Relaxed structures: In0.4375Al0.5625As0.6875Sb0.3125/In0.4375Al0.5625As0.3125Sb0.6875 on InAs(001)

Each layer is strained to the substrate's lattice, and an alloy is one quasirandom cell.

Bulk In0.4375Al0.5625As0.6875Sb0.3125, strained in its (001) plane (9 Al, 11 As, 7 In and 5 Sb atoms), relaxed in r2SCAN+rVV10:
32
Lattice="8.6069 0 0 0 8.6069 0 0 0 11.7764" pbc="T T T"
Al 0.042 4.287 0.467
In 0.102 0.028 0.59
Al 4.271 4.16 0.586
Al 4.167 0.154 0.692
Sb 6.495 4.306 1.99
Sb 2.113 4.2 2.103
Sb 6.388 8.6 2.138
As 2.201 0.099 2.229
Al 2.049 2.092 3.683
In 2.165 6.484 3.741
In 6.576 2.203 3.772
In 6.444 6.394 3.833
As 0.142 2.242 5.235
Sb 4.199 2.236 5.217
As 0.023 6.369 5.327
As 4.283 6.361 5.352
In 0.033 0.04 6.708
Al 0.051 4.271 6.687
Al 4.266 4.359 6.784
In 4.277 8.56 6.804
As 6.474 4.195 8.019
As 2.135 4.301 8.123
As 6.487 0.107 8.212
As 2.118 0.006 8.315
Al 2.148 2.194 9.537
Al 6.449 2.186 9.538
Al 2.064 6.415 9.477
In 6.528 6.417 9.519
As 0.008 2.24 10.838
As 4.28 2.144 10.91
As 0.125 6.377 10.947
Sb 4.183 6.472 11.05

Bulk In0.4375Al0.5625As0.3125Sb0.6875, strained in its (001) plane (9 Al, 5 As, 7 In and 11 Sb atoms), relaxed in r2SCAN+rVV10:
32
Lattice="8.6069 0 0 0 8.6069 0 0 0 12.4947" pbc="T T T"
In 0.049 8.577 0.645
Al 4.27 0.091 0.705
Al 8.548 4.32 0.733
Al 4.386 4.24 0.821
As 6.483 4.381 2.15
Sb 2.142 4.289 2.255
Sb 6.39 8.529 2.28
Sb 2.23 0.018 2.378
Al 6.443 6.286 3.741
In 6.459 2.295 3.798
Al 2.165 6.41 3.832
Al 2.153 2.201 3.858
Sb 8.596 6.331 5.338
Sb 4.315 6.316 5.362
Sb 0.091 2.278 5.456
Sb 4.214 2.275 5.481
In 0.015 8.585 6.974
In 4.284 8.563 7.012
Al 0.128 4.334 7.101
Al 4.157 4.343 7.125
Sb 6.45 4.291 8.477
As 2.135 4.395 8.597
Sb 6.472 0.024 8.687
Sb 2.127 8.522 8.775
Al 2.06 6.291 10.202
In 6.438 2.229 10.342
In 2.156 2.297 10.275
In 6.533 6.391 10.272
As 0.111 6.298 11.729
As 0.001 2.289 11.825
Sb 4.199 6.415 11.792
As 4.295 2.212 11.895

A superlattice of the two layers (28 Al, 21 As, 20 In and 27 Sb atoms), relaxed in r2SCAN:
96
Lattice="8.6069 0 0 0 8.6069 0 0 0 36.4066" pbc="T T T"
Al 4.274 4.314 0.641
Al 0.022 4.364 0.57
In 0.071 8.541 0.705
Al 4.175 8.595 0.754
Sb 6.477 4.345 2.072
Sb 2.121 4.263 2.158
Sb 6.365 8.551 2.24
As 2.204 0.026 2.287
Al 2.064 2.086 3.675
In 6.553 2.2 3.804
In 2.161 6.48 3.866
In 6.443 6.384 3.957
As 0.146 2.243 5.23
Sb 4.183 2.241 5.251
As 0.02 6.367 5.424
As 4.28 6.359 5.452
In 0.033 0.065 6.746
Al 0.051 4.25 6.723
Al 4.26 4.345 6.839
In 4.273 8.579 6.857
As 6.476 4.184 8.05
As 6.491 0.116 8.249
As 2.127 4.291 8.154
As 2.11 0.015 8.352
Al 2.058 6.412 9.49
In 6.531 6.415 9.542
Al 2.142 2.199 9.56
Al 6.454 2.189 9.566
As 4.276 2.151 10.904
As 0.011 2.254 10.857
As 0.131 6.374 10.966
Sb 4.175 6.474 11.055
Al 0.049 4.289 12.269
In 0.123 0.039 12.359
Al 4.155 0.171 12.448
Al 4.269 4.155 12.351
Sb 6.386 0.014 13.848
Sb 6.481 4.304 13.756
Sb 2.135 4.182 13.89
As 2.211 0.134 14.003
Al 2.075 2.1 15.509
In 6.572 2.186 15.515
In 6.422 6.433 15.534
In 2.195 6.498 15.459
As 0.112 2.24 17.006
As 0.019 6.375 16.968
Sb 4.248 2.166 17.056
As 4.294 6.459 17.09
Al 8.574 4.333 18.372
In 0.023 8.592 18.414
Al 4.38 4.421 18.487
Al 4.31 8.508 18.457
As 6.498 4.4 19.794
Sb 2.145 4.341 19.921
Sb 6.394 8.524 20.051
Sb 2.242 8.582 20.082
Al 6.477 6.262 21.438
Al 2.184 2.21 21.481
In 6.435 2.334 21.473
Al 2.149 6.405 21.556
Sb 4.328 6.301 23.032
Sb 8.594 6.322 23.049
Sb 0.109 2.288 23.071
Sb 4.201 2.279 23.149
In 0.016 0.004 24.62
In 4.286 8.557 24.666
Al 0.136 4.308 24.757
Al 4.155 4.337 24.788
Sb 6.456 4.276 26.111
As 2.134 4.384 26.239
Sb 6.477 0.032 26.334
Sb 2.123 8.519 26.422
Al 2.051 6.275 27.83
In 2.149 2.3 27.912
In 6.536 6.381 27.892
In 6.445 2.236 27.984
As 0.108 6.272 29.353
Sb 4.193 6.397 29.397
As 4.292 2.224 29.505
As 0.003 2.3 29.468
In 0.063 8.563 30.724
Al 4.254 0.092 30.758
Al 4.387 4.236 30.938
Al 8.541 4.322 30.886
As 6.458 4.378 32.302
Sb 6.376 8.506 32.287
Sb 2.24 0.02 32.443
Sb 2.159 4.276 32.385
Al 6.395 6.349 33.83
In 6.442 2.212 33.85
Al 2.204 6.429 33.905
Al 2.159 2.17 33.967
Sb 8.598 6.399 35.323
Sb 0.057 2.204 35.509
Sb 4.299 6.469 35.515
Sb 4.235 2.13 35.576
